Relaxed structures from a DFT study of a C dangling bond (backed by three Si) near the interface of SiO2 on the polar faces of 4H-SiC (model 4)

They can include metastable forms and reference structures, such as a clean host or a free molecule. Learned potentials proposed many of the starting structures, and made any amorphous part.

A reaction's end (C92H9O62Si118, net moment 1 μB), relaxed in HSE06:
281
Lattice="11.0972 0 0 -0.4268 11.089 0 -0.2095 -0.4619 25.8273" pbc="T T T"
C 10.223 9.233 0.562
C 1.659 0.402 0.741
C 9.741 1.121 0.742
C 6.703 1.901 0.723
C 0.763 3.332 0.732
C 8.885 4.106 0.655
C 7.182 9.958 0.684
C 5.927 4.7 0.816
C 2.953 5.528 0.801
C -0.024 6.279 0.784
C 5.07 7.729 0.844
C 2.188 8.56 0.781
C 4.185 10.657 0.775
C 3.773 2.571 0.858
C 8.061 7.02 0.971
Si 6.319 0.139 1.284
Si 8.45 2.362 1.318
Si 1.694 6.788 1.335
Si 9.802 7.533 1.323
Si 0.811 9.752 1.324
Si 8.924 10.457 1.277
Si 3.358 0.839 1.408
Si 0.355 1.609 1.366
Si 2.482 3.814 1.379
Si 10.593 4.568 1.356
Si 7.629 5.276 1.389
Si 4.654 5.995 1.379
Si 6.764 8.244 1.393
Si 5.447 3.049 1.546
Si 3.843 8.964 1.542
C 6.356 0.122 3.216
C 8.475 2.344 3.229
C 10.605 4.556 3.25
C 1.673 6.788 3.242
C 9.782 7.526 3.238
C 0.802 9.725 3.229
C 8.916 10.457 3.199
C 3.363 0.843 3.291
C 0.368 1.597 3.252
C 2.495 3.81 3.275
C 7.628 5.28 3.285
C 4.664 6.011 3.28
C 6.777 8.258 3.285
C 5.481 3.055 3.375
C 3.814 8.981 3.372
Si 1.648 0.36 3.881
Si 9.755 1.1 3.854
Si 6.786 1.828 3.902
Si 3.763 2.57 3.93
Si 0.786 3.323 3.883
Si 8.91 4.054 3.889
Si 5.93 4.792 3.93
Si 2.94 5.538 3.88
Si -0.043 6.288 3.862
Si 8.069 7.02 3.873
Si 5.09 7.737 3.93
Si 2.08 8.497 3.901
Si 10.193 9.241 3.865
Si 7.209 9.984 3.865
Si 4.236 10.722 3.913
C 1.65 0.363 5.767
C 9.757 1.1 5.753
C 6.786 1.833 5.788
C 3.78 2.574 5.799
C 0.79 3.318 5.765
C 8.911 4.051 5.774
C 5.932 4.796 5.8
C 2.936 5.54 5.764
C -0.052 6.28 5.753
C 8.062 7.016 5.766
C 5.081 7.75 5.8
C 2.076 8.5 5.778
C 10.189 9.241 5.755
C 7.207 9.982 5.761
C 4.23 10.72 5.791
Si 8.061 0.606 6.415
Si 5.076 1.348 6.424
Si 2.07 2.092 6.404
Si 10.187 2.82 6.406
Si 7.211 3.559 6.42
Si 4.216 4.305 6.402
Si 1.225 5.044 6.384
Si 9.339 5.78 6.391
Si 6.356 6.52 6.417
Si 3.363 7.263 6.402
Si 0.368 8.006 6.394
Si 8.482 8.745 6.391
Si 5.506 9.484 6.416
Si 2.513 10.227 6.402
Si 10.612 10.965 6.392
C -0.056 -0.117 8.283
C 8.058 0.608 8.31
C 5.078 1.344 8.314
C 2.075 2.102 8.287
C 10.188 2.819 8.308
C 7.212 3.561 8.314
C 4.22 4.3 8.277
C 1.226 5.043 8.266
C 9.333 5.778 8.281
C 6.341 6.52 8.299
C 3.362 7.262 8.285
C 0.367 8.007 8.285
C 8.478 8.746 8.283
C 5.504 9.485 8.313
C 2.514 10.229 8.29
Si 1.659 0.379 8.896
Si 9.757 1.094 8.945
Si 6.783 1.84 8.947
Si 3.79 2.58 8.9
Si 0.795 3.332 8.921
Si 8.921 4.058 8.938
Si 5.92 4.79 8.915
Si 2.937 5.526 8.884
Si -0.054 6.268 8.887
Si 8.047 7.014 8.895
Si 5.064 7.76 8.924
Si 2.085 8.499 8.897
Si 10.183 9.251 8.898
Si 7.212 9.977 8.942
Si 4.218 10.708 8.944
C 2.941 5.511 10.747
C 1.665 0.393 10.764
C 9.75 1.09 10.849
C 6.783 1.842 10.842
C 3.794 2.574 10.768
C 0.794 3.341 10.815
C 8.925 4.063 10.841
C 5.912 4.783 10.795
C -0.05 6.268 10.757
C 8.039 7.012 10.761
C 5.059 7.763 10.815
C 2.084 8.495 10.771
C 10.187 9.257 10.774
C 7.212 9.979 10.843
C 4.215 10.703 10.849
Si 1.669 6.748 11.349
Si 9.764 7.512 11.325
Si 3.369 0.88 11.434
Si 0.37 1.606 11.411
Si 5.472 3.057 11.444
Si 2.526 3.785 11.413
Si 7.614 5.287 11.414
Si 4.627 6.025 11.393
Si 6.778 8.251 11.43
Si 0.813 9.756 11.357
Si 6.355 0.118 11.482
Si 8.487 2.344 11.491
Si 10.63 4.583 11.496
Si 3.762 8.974 11.483
Si 8.917 10.445 11.522
C 9.756 7.51 13.139
C 1.704 6.694 13.187
C 0.854 9.806 13.196
C 3.407 1.038 13.349
C 0.354 1.612 13.266
C 2.644 3.661 13.312
C 7.574 5.273 13.293
C 4.606 6.028 13.26
C 6.783 8.242 13.319
C 6.353 0.121 13.379
C 8.469 2.358 13.411
C 5.31 3.009 13.359
C 10.658 4.611 13.495
C 3.737 8.974 13.454
C 8.925 10.411 13.545
C 3.782 2.575 13.773
Si 8.105 7.013 13.815
Si 1.673 0.425 13.865
Si 5.818 4.773 13.886
Si 2.938 5.458 13.864
Si 0.009 6.481 13.924
Si 5.091 7.706 13.924
Si 1.905 8.425 13.917
Si 10.357 9.104 13.931
Si 9.785 1.108 13.998
Si 6.734 1.861 14.005
Si 0.867 3.285 13.955
Si 8.871 4.114 14.014
Si 4.191 10.757 13.965
Si 7.137 9.935 14.061
H 3.764 2.59 14.864
C 0.39 8.014 15.135
O 8.439 6.975 15.425
O 1.499 0.452 15.512
O 5.651 4.894 15.512
O 2.807 5.436 15.493
O 5.362 7.496 15.538
O 10.059 1.213 15.628
O 6.925 1.918 15.634
O 0.886 3.022 15.597
O 8.608 4.351 15.636
O 4.241 10.673 15.606
O 6.749 9.852 15.684
Si 0.47 1.545 16.166
H 0.397 8.073 16.216
Si 8.45 5.742 16.479
Si 5.6 6.198 16.493
Si 5.435 10.206 16.605
Si 2.884 5.491 17.1
Si 6.703 1.84 17.228
O 7.035 6.017 17.278
O 9.77 5.735 17.397
O 1.431 6.093 17.518
O 4.293 6.256 17.454
O 6.247 0.345 17.565
O 5.482 2.836 17.55
O 0.562 1.476 17.754
O 4.837 9.204 17.752
O 3.175 4.102 17.875
O 7.976 2.032 18.223
Si -0.035 6.214 18.218
O -0.364 7.774 18.526
Si 4.444 3.423 18.629
O 10.488 10.396 19.101
Si 0.221 0.888 19.213
Si 4.543 9.635 19.3
O 3.893 -0.256 19.464
O 3.725 2.293 19.482
O 0.032 5.264 19.546
O 5.381 4.303 19.634
Si -0.039 8.961 19.573
O 1.561 9.002 19.718
O 10.087 1.775 19.796
Si 8.467 1.963 19.782
O 5.903 10.03 20.015
O 1.559 0.954 20.124
Si 3.177 0.986 20.198
O 2.239 6.473 20.222
O 4.004 8.369 20.158
O 7.885 3.363 20.397
Si 2.508 8.03 20.592
O 7.938 0.748 20.734
Si 6.412 3.919 20.834
Si 1.066 5.476 20.753
O 8.19 9.234 20.88
O 10.542 8.506 21.035
Si 7.035 10.332 21.079
O 1.776 4.179 21.416
O 5.756 2.68 21.633
O 3.628 1.115 21.76
O 6.528 5.226 21.775
O 8.621 6.772 21.838
Si 9.138 8.305 21.786
O 0.379 6.214 22.018
O 2.135 8.239 22.169
Si 4.531 2.199 22.543
O 6.546 10.043 22.603
Si 7.469 6.09 22.756
Si 2.391 4.405 22.918
O 3.714 3.518 23.003
Si 1.374 7.066 23.002
O 2.583 5.987 23.296
O 9.206 8.775 23.338
O 6.642 7.363 23.415
O 8.118 5.025 23.83
Si 6.254 8.934 23.752
O 5.168 1.558 23.898
O 4.651 9.021 23.989
O 1.086 1.481 24.144
O 7.65 2.438 24.103
O 10.097 3.19 24.116
O 1.39 4.004 24.096
O 0.323 7.548 24.132
O -0.006 10.132 24.118
O 2.994 -0.35 24.178
H 9.371 6.698 24.532
Si 10.36 8.752 24.497
Si 8.62 3.658 24.583
Si 1.511 0.038 24.717
Si 0.469 2.859 24.713
Si 6.249 2.24 24.892
H 8.807 6.986 24.924
Si 3.477 9.614 24.913
O 7.043 9.461 25.071
O 2.459 8.326 25.24
O 5.75 3.807 25.25
H 9.538 0.669 25.47
H 2.77 5.077 25.538
H -0.203 5.802 25.519
H 3.632 2.118 25.594
H 4.794 7.279 25.581

A reaction's end (C92H9O62Si118, net moment 1 μB), relaxed in HSE06:
281
Lattice="11.0972 0 0 -0.4268 11.089 0 -0.2095 -0.4619 25.8273" pbc="T T T"
C 10.211 9.221 0.58
C 1.646 0.395 0.741
C 9.735 1.124 0.741
C 6.706 1.915 0.71
C 0.76 3.329 0.732
C 8.88 4.122 0.666
C 7.174 9.958 0.689
C 5.918 4.709 0.828
C 2.944 5.533 0.802
C -0.037 6.28 0.786
C 8.029 7.023 0.827
C 2.185 8.562 0.781
C 4.179 10.664 0.77
C 3.767 2.572 0.855
C 5.067 7.735 0.854
Si 6.315 0.148 1.275
Si 8.447 2.371 1.317
Si 1.683 6.791 1.333
Si 9.765 7.521 1.32
Si 0.805 9.746 1.328
Si 8.916 10.459 1.276
Si 3.348 0.84 1.402
Si 0.349 1.607 1.367
Si 2.476 3.816 1.378
Si 10.592 4.569 1.361
Si 7.62 5.296 1.405
Si 4.644 6.002 1.385
Si 6.764 8.241 1.412
Si 5.442 3.053 1.541
Si 3.839 8.97 1.542
C 6.352 0.126 3.211
C 8.47 2.348 3.228
C 1.664 6.79 3.242
C 9.763 7.522 3.231
C 0.796 9.723 3.231
C 8.911 10.46 3.199
C 3.356 0.844 3.287
C 0.363 1.598 3.253
C 2.49 3.811 3.274
C 10.602 4.556 3.253
C 7.624 5.289 3.288
C 4.657 6.015 3.284
C 6.775 8.257 3.29
C 5.477 3.058 3.372
C 3.81 8.985 3.372
Si 1.642 0.36 3.881
Si 9.75 1.102 3.854
Si 6.781 1.831 3.9
Si 3.759 2.571 3.927
Si 0.782 3.323 3.884
Si 8.905 4.059 3.89
Si 5.925 4.795 3.93
Si 2.932 5.541 3.881
Si -0.053 6.291 3.861
Si 8.062 7.023 3.888
Si 5.085 7.741 3.933
Si 2.076 8.498 3.901
Si 10.184 9.237 3.861
Si 7.204 9.986 3.865
Si 4.231 10.725 3.911
C 1.646 0.363 5.767
C 9.752 1.102 5.753
C 6.782 1.835 5.787
C 3.776 2.576 5.798
C 0.786 3.319 5.766
C 8.907 4.053 5.775
C 5.927 4.797 5.8
C 2.931 5.541 5.765
C -0.058 6.282 5.752
C 8.057 7.018 5.774
C 5.076 7.752 5.802
C 2.072 8.501 5.779
C 10.184 9.241 5.753
C 7.202 9.984 5.761
C 4.226 10.723 5.789
Si 8.057 0.608 6.415
Si 5.072 1.35 6.423
Si 2.066 2.093 6.404
Si 10.182 2.821 6.407
Si 7.207 3.561 6.42
Si 4.211 4.306 6.401
Si 1.22 5.046 6.384
Si 9.335 5.781 6.394
Si 6.35 6.522 6.42
Si 3.358 7.265 6.402
Si 0.364 8.008 6.394
Si 8.478 8.748 6.393
Si 5.502 9.486 6.417
Si 2.509 10.228 6.402
Si 10.607 10.965 6.391
C -0.059 -0.117 8.283
C 8.055 0.609 8.31
C 5.075 1.345 8.314
C 2.072 2.102 8.287
C 10.184 2.82 8.308
C 7.209 3.562 8.315
C 4.217 4.301 8.277
C 1.222 5.045 8.267
C 9.33 5.779 8.284
C 6.337 6.521 8.301
C 3.359 7.263 8.286
C 0.364 8.008 8.286
C 8.474 8.747 8.285
C 5.5 9.486 8.314
C 2.512 10.229 8.29
Si 1.656 0.38 8.896
Si 9.754 1.095 8.944
Si 6.78 1.841 8.947
Si 3.787 2.581 8.9
Si 0.793 3.333 8.921
Si 8.918 4.059 8.939
Si 5.917 4.79 8.916
Si 2.934 5.527 8.884
Si -0.057 6.27 8.889
Si 8.044 7.015 8.896
Si 5.061 7.761 8.925
Si 2.082 8.499 8.898
Si 10.18 9.252 8.899
Si 7.209 9.979 8.943
Si 4.215 10.71 8.944
C 2.939 5.512 10.748
C 1.663 0.393 10.764
C 9.748 1.091 10.849
C 6.781 1.843 10.842
C 3.793 2.575 10.768
C 0.792 3.341 10.815
C 8.924 4.064 10.842
C 5.91 4.784 10.796
C -0.051 6.269 10.759
C 8.037 7.013 10.762
C 5.057 7.764 10.817
C 2.083 8.495 10.773
C 10.185 9.258 10.775
C 7.21 9.981 10.843
C 4.213 10.704 10.849
Si 9.762 7.513 11.325
Si 3.368 0.88 11.434
Si 0.368 1.607 11.411
Si 5.47 3.058 11.445
Si 2.525 3.786 11.413
Si 7.613 5.287 11.414
Si 4.626 6.026 11.394
Si 1.668 6.748 11.351
Si 6.776 8.252 11.431
Si 0.811 9.756 11.357
Si 6.353 0.119 11.483
Si 8.486 2.345 11.492
Si 10.628 4.584 11.496
Si 3.761 8.975 11.484
Si 8.915 10.446 11.522
C 9.755 7.511 13.139
C 1.705 6.693 13.19
C 0.853 9.806 13.196
C 3.407 1.038 13.349
C 0.354 1.613 13.266
C 2.644 3.661 13.312
C 7.573 5.274 13.294
C 4.605 6.029 13.262
C 6.783 8.244 13.32
C 6.352 0.122 13.38
C 8.468 2.358 13.412
C 5.309 3.009 13.36
C 10.658 4.611 13.496
C 3.736 8.975 13.456
C 8.925 10.412 13.545
C 3.781 2.575 13.773
Si 8.105 7.014 13.815
Si 1.674 0.425 13.864
Si 5.819 4.774 13.886
Si 2.939 5.457 13.867
Si 0.008 6.481 13.925
Si 5.091 7.707 13.925
Si 1.905 8.425 13.918
Si 10.357 9.104 13.931
Si 9.785 1.108 13.998
Si 6.734 1.862 14.005
Si 0.867 3.285 13.955
Si 8.871 4.114 14.014
Si 4.191 10.757 13.967
Si 7.138 9.937 14.061
H 3.763 2.59 14.865
C 0.388 8.014 15.136
O 8.44 6.976 15.425
O 1.501 0.451 15.51
O 5.655 4.896 15.513
O 2.815 5.427 15.497
O 5.366 7.498 15.538
O 10.061 1.212 15.629
O 6.923 1.921 15.634
O 0.888 3.022 15.597
O 8.608 4.35 15.636
O 4.244 10.672 15.609
O 6.754 9.857 15.685
Si 0.474 1.543 16.165
H 0.393 8.072 16.217
Si 8.453 5.743 16.479
Si 5.605 6.2 16.493
Si 5.44 10.21 16.606
Si 2.893 5.487 17.104
Si 6.714 1.844 17.23
O 7.039 6.019 17.279
O 9.775 5.735 17.393
O 1.439 6.087 17.517
O 4.299 6.258 17.456
O 6.245 0.352 17.567
O 5.507 2.852 17.568
O 0.573 1.472 17.752
O 4.855 9.2 17.753
O 3.191 4.105 17.891
O 7.997 2.024 18.216
Si -0.028 6.209 18.214
O -0.354 7.769 18.526
Si 4.463 3.429 18.646
O 10.508 10.39 19.101
Si 0.238 0.882 19.211
Si 4.557 9.627 19.302
O 3.905 -0.266 19.459
O 3.748 2.287 19.488
O 0.038 5.255 19.54
Si -0.023 8.954 19.573
O 5.394 4.308 19.662
O 1.576 8.988 19.721
O 10.105 1.768 19.796
Si 8.487 1.962 19.774
O 5.914 10.024 20.023
O 1.577 0.95 20.12
Si 3.195 0.976 20.196
O 2.251 6.455 20.22
O 4.018 8.356 20.155
O 7.912 3.368 20.385
Si 2.523 8.012 20.591
O 7.949 0.754 20.728
Si 1.072 5.461 20.747
Si 6.437 3.896 20.845
O 8.213 9.257 20.888
O 10.555 8.5 21.035
Si 7.046 10.342 21.082
O 1.774 4.158 21.408
O 5.795 2.625 21.603
O 3.647 1.095 21.759
O 6.553 5.164 21.839
O 8.594 6.766 21.763
Si 9.144 8.288 21.767
O 0.385 6.201 22.01
O 2.152 8.214 22.169
Si 4.563 2.181 22.523
O 6.559 10.058 22.608
Si 7.486 6.109 22.748
O 3.764 3.524 22.942
Si 2.418 4.375 22.898
Si 1.389 7.039 22.997
O 2.592 5.955 23.287
O 9.2 8.683 23.344
O 6.639 7.376 23.389
Si 6.251 8.944 23.749
O 5.192 1.572 23.895
O 8.204 5.149 23.887
O 4.647 9.041 23.981
O 0.994 1.431 24.142
O 7.649 2.534 24.082
O 10.114 3.253 24.12
O 1.461 3.927 24.093
O 0.359 7.508 24.147
O -0.025 10.063 24.131
O 2.966 -0.353 24.177
Si 10.349 8.67 24.514
Si 8.642 3.722 24.599
Si 1.47 0.002 24.715
Si 0.468 2.845 24.712
H 9.34 6.968 24.77
Si 6.261 2.279 24.885
Si 3.467 9.622 24.908
O 7.041 9.44 25.076
O 2.466 8.324 25.243
O 5.745 3.837 25.255
H 9.536 0.671 25.47
H 2.765 5.08 25.539
H -0.224 5.797 25.519
H 3.626 2.118 25.59
H 7.729 6.542 25.567
H 4.8 7.286 25.59

A reaction's end (C92H7O62Si118, net moment 1 μB), relaxed in HSE06:
279
Lattice="11.0972 0 0 -0.4268 11.089 0 -0.2095 -0.4619 25.8273" pbc="T T T"
C 10.215 9.211 0.559
C 1.642 0.391 0.73
C 9.736 1.118 0.733
C 6.709 1.916 0.701
C 0.76 3.327 0.728
C 8.886 4.113 0.669
C 7.173 9.964 0.671
C 3.767 2.57 0.847
C 5.918 4.709 0.818
C 2.946 5.529 0.794
C -0.035 6.274 0.771
C 5.062 7.732 0.833
C 2.183 8.562 0.772
C 4.178 10.663 0.762
C 8.054 7.019 0.942
Si 6.315 0.15 1.268
Si 8.449 2.366 1.313
Si 1.685 6.788 1.32
Si 9.788 7.519 1.31
Si 0.804 9.744 1.323
Si 8.917 10.452 1.263
Si 3.346 0.838 1.394
Si 0.348 1.605 1.36
Si 2.477 3.813 1.371
Si 10.594 4.567 1.359
Si 7.622 5.282 1.39
Si 4.646 6.001 1.377
Si 6.76 8.245 1.374
Si 5.443 3.052 1.533
Si 3.839 8.969 1.53
C 6.351 0.126 3.203
C 0.363 1.596 3.247
C 8.471 2.344 3.223
C 10.604 4.555 3.249
C 1.665 6.788 3.231
C 9.772 7.522 3.228
C 0.795 9.723 3.224
C 8.912 10.457 3.187
C 3.354 0.843 3.279
C 2.491 3.81 3.268
C 7.622 5.282 3.283
C 4.658 6.014 3.275
C 6.772 8.258 3.271
C 5.477 3.056 3.364
C 3.809 8.983 3.361
Si 9.75 1.099 3.847
Si 1.642 0.359 3.875
Si 6.781 1.83 3.894
Si 3.759 2.57 3.921
Si 0.783 3.322 3.879
Si 8.906 4.055 3.884
Si 5.924 4.793 3.924
Si 2.934 5.539 3.873
Si -0.049 6.288 3.856
Si 8.062 7.022 3.868
Si 5.085 7.74 3.921
Si 2.075 8.497 3.892
Si 10.185 9.238 3.856
Si 7.203 9.985 3.852
Si 4.231 10.724 3.902
C 9.753 1.1 5.746
C -0.056 6.281 5.747
C 10.184 9.241 5.747
C 1.647 0.362 5.761
C 6.782 1.834 5.78
C 3.776 2.574 5.791
C 0.787 3.318 5.761
C 8.907 4.052 5.769
C 5.927 4.796 5.794
C 2.932 5.54 5.757
C 8.057 7.018 5.76
C 5.077 7.752 5.792
C 2.073 8.5 5.771
C 7.202 9.982 5.75
C 4.226 10.722 5.781
Si 8.057 0.606 6.407
Si 5.073 1.349 6.417
Si 2.067 2.092 6.399
Si 10.183 2.82 6.401
Si 7.207 3.56 6.414
Si 4.211 4.305 6.395
Si 1.221 5.045 6.378
Si 9.335 5.781 6.386
Si 6.351 6.521 6.411
Si 3.359 7.263 6.395
Si 0.364 8.007 6.388
Si 8.477 8.746 6.384
Si 5.502 9.485 6.408
Si 2.51 10.227 6.395
Si 10.608 10.964 6.386
C -0.059 -0.117 8.277
C 8.055 0.608 8.303
C 5.075 1.345 8.309
C 2.073 2.101 8.281
C 10.185 2.819 8.303
C 7.209 3.561 8.309
C 4.217 4.3 8.272
C 1.223 5.044 8.261
C 9.33 5.779 8.276
C 6.338 6.521 8.293
C 3.36 7.262 8.279
C 0.364 8.008 8.28
C 8.474 8.747 8.277
C 5.501 9.486 8.306
C 2.512 10.228 8.284
Si 1.656 0.379 8.891
Si 9.755 1.094 8.939
Si 6.781 1.84 8.942
Si 3.788 2.58 8.896
Si 0.793 3.332 8.916
Si 8.918 4.058 8.934
Si 5.918 4.79 8.91
Si 2.935 5.526 8.879
Si -0.056 6.269 8.883
Si 8.044 7.014 8.889
Si 5.062 7.761 8.919
Si 2.083 8.498 8.892
Si 10.18 9.251 8.892
Si 7.209 9.978 8.937
Si 4.216 10.709 8.939
C 2.939 5.511 10.744
C 1.664 0.393 10.759
C 9.748 1.09 10.845
C 6.782 1.843 10.838
C 3.793 2.575 10.764
C 0.793 3.341 10.811
C 8.924 4.064 10.837
C 5.911 4.784 10.792
C -0.05 6.268 10.754
C 8.038 7.013 10.756
C 5.058 7.763 10.811
C 2.083 8.494 10.767
C 10.185 9.257 10.769
C 7.21 9.98 10.838
C 4.214 10.703 10.844
Si 1.669 6.748 11.347
Si 9.763 7.512 11.319
Si 3.368 0.88 11.429
Si 0.369 1.606 11.407
Si 5.471 3.058 11.441
Si 2.525 3.786 11.41
Si 7.614 5.287 11.41
Si 4.626 6.025 11.39
Si 6.777 8.252 11.426
Si 0.811 9.755 11.351
Si 6.354 0.119 11.479
Si 8.486 2.345 11.489
Si 10.629 4.583 11.492
Si 3.761 8.974 11.479
Si 8.915 10.445 11.517
C 9.757 7.51 13.133
C 1.706 6.692 13.187
C 0.854 9.805 13.191
C 3.408 1.038 13.345
C 0.354 1.612 13.262
C 2.644 3.661 13.31
C 7.575 5.274 13.291
C 4.606 6.029 13.259
C 6.783 8.245 13.315
C 6.352 0.123 13.378
C 8.468 2.359 13.41
C 5.31 3.01 13.356
C 10.66 4.611 13.493
C 3.737 8.975 13.451
C 8.925 10.411 13.54
C 3.782 2.575 13.77
Si 8.106 7.015 13.81
Si 1.673 0.424 13.859
Si 5.82 4.774 13.883
Si 2.94 5.456 13.868
Si 0.009 6.481 13.921
Si 5.092 7.707 13.92
Si 1.905 8.425 13.914
Si 10.357 9.104 13.926
Si 9.785 1.107 13.994
Si 6.733 1.864 14.005
Si 0.867 3.283 13.954
Si 8.873 4.116 14.013
Si 4.19 10.756 13.964
Si 7.137 9.938 14.06
H 3.764 2.589 14.861
C 0.388 8.014 15.132
O 8.444 6.981 15.42
O 1.5 0.446 15.505
O 5.659 4.898 15.511
O 2.818 5.425 15.5
O 5.37 7.5 15.534
O 10.059 1.208 15.624
O 6.919 1.929 15.635
O 0.887 3.015 15.596
O 8.619 4.357 15.636
O 4.24 10.67 15.605
O 6.75 9.861 15.685
Si 0.471 1.536 16.162
H 0.393 8.073 16.213
Si 8.462 5.751 16.478
Si 5.612 6.203 16.489
Si 5.435 10.214 16.607
Si 2.9 5.494 17.108
Si 6.715 1.851 17.233
O 7.046 6.024 17.275
O 9.785 5.753 17.393
O 1.447 6.1 17.522
O 4.307 6.265 17.453
O 6.235 0.361 17.563
O 5.521 2.872 17.583
O 0.567 1.452 17.749
O 4.849 9.204 17.756
O 3.201 4.119 17.907
O 8.001 2.022 18.215
Si -0.02 6.217 18.224
O -0.343 7.773 18.559
Si 4.475 3.445 18.663
O 10.498 10.389 19.138
Si 0.238 0.881 19.218
Si 4.564 9.626 19.309
O 3.921 -0.258 19.466
O 3.759 2.295 19.493
O 0.049 5.252 19.541
Si -0.029 8.956 19.613
O 5.403 4.321 19.686
O 10.111 1.777 19.798
Si 8.492 1.965 19.775
O 1.57 9.01 19.766
O 5.94 10.002 20.007
O 1.585 0.957 20.114
Si 3.202 0.983 20.196
O 2.247 6.471 20.235
O 4.013 8.371 20.18
O 7.92 3.371 20.388
Si 2.519 8.024 20.623
O 7.954 0.751 20.722
Si 1.077 5.462 20.754
Si 6.449 3.896 20.866
O 8.226 9.26 20.945
O 10.551 8.489 21.075
Si 7.05 10.342 21.086
O 1.789 4.161 21.407
O 5.808 2.605 21.591
O 3.645 1.099 21.762
O 8.573 6.75 21.772
Si 9.14 8.262 21.808
O 6.566 5.134 21.898
O 0.381 6.186 22.022
O 2.138 8.207 22.202
Si 4.575 2.179 22.517
O 6.532 10.077 22.604
Si 7.481 6.115 22.795
O 3.791 3.534 22.928
Si 2.434 4.37 22.897
Si 1.374 7.023 23.02
O 2.586 5.948 23.304
O 6.617 7.392 23.387
O 9.191 8.59 23.407
Si 6.234 8.957 23.742
O 5.203 1.571 23.889
O 8.21 5.203 23.96
O 4.63 9.044 23.972
O 0.952 1.422 24.135
O 7.656 2.567 24.077
O 10.12 3.294 24.119
O 1.492 3.896 24.093
O -0.007 10.054 24.091
O 2.966 -0.331 24.173
O 0.325 7.466 24.171
Si 10.376 8.681 24.517
Si 8.646 3.753 24.61
Si 1.466 0.008 24.703
Si 0.463 2.849 24.708
Si 6.269 2.286 24.876
Si 3.458 9.632 24.9
O 7.023 9.485 25.059
O 5.732 3.835 25.248
O 2.443 8.341 25.229
H 9.535 0.672 25.462
H 2.769 5.075 25.531
H -0.242 5.796 25.505
H 3.628 2.117 25.582
H 4.783 7.278 25.569
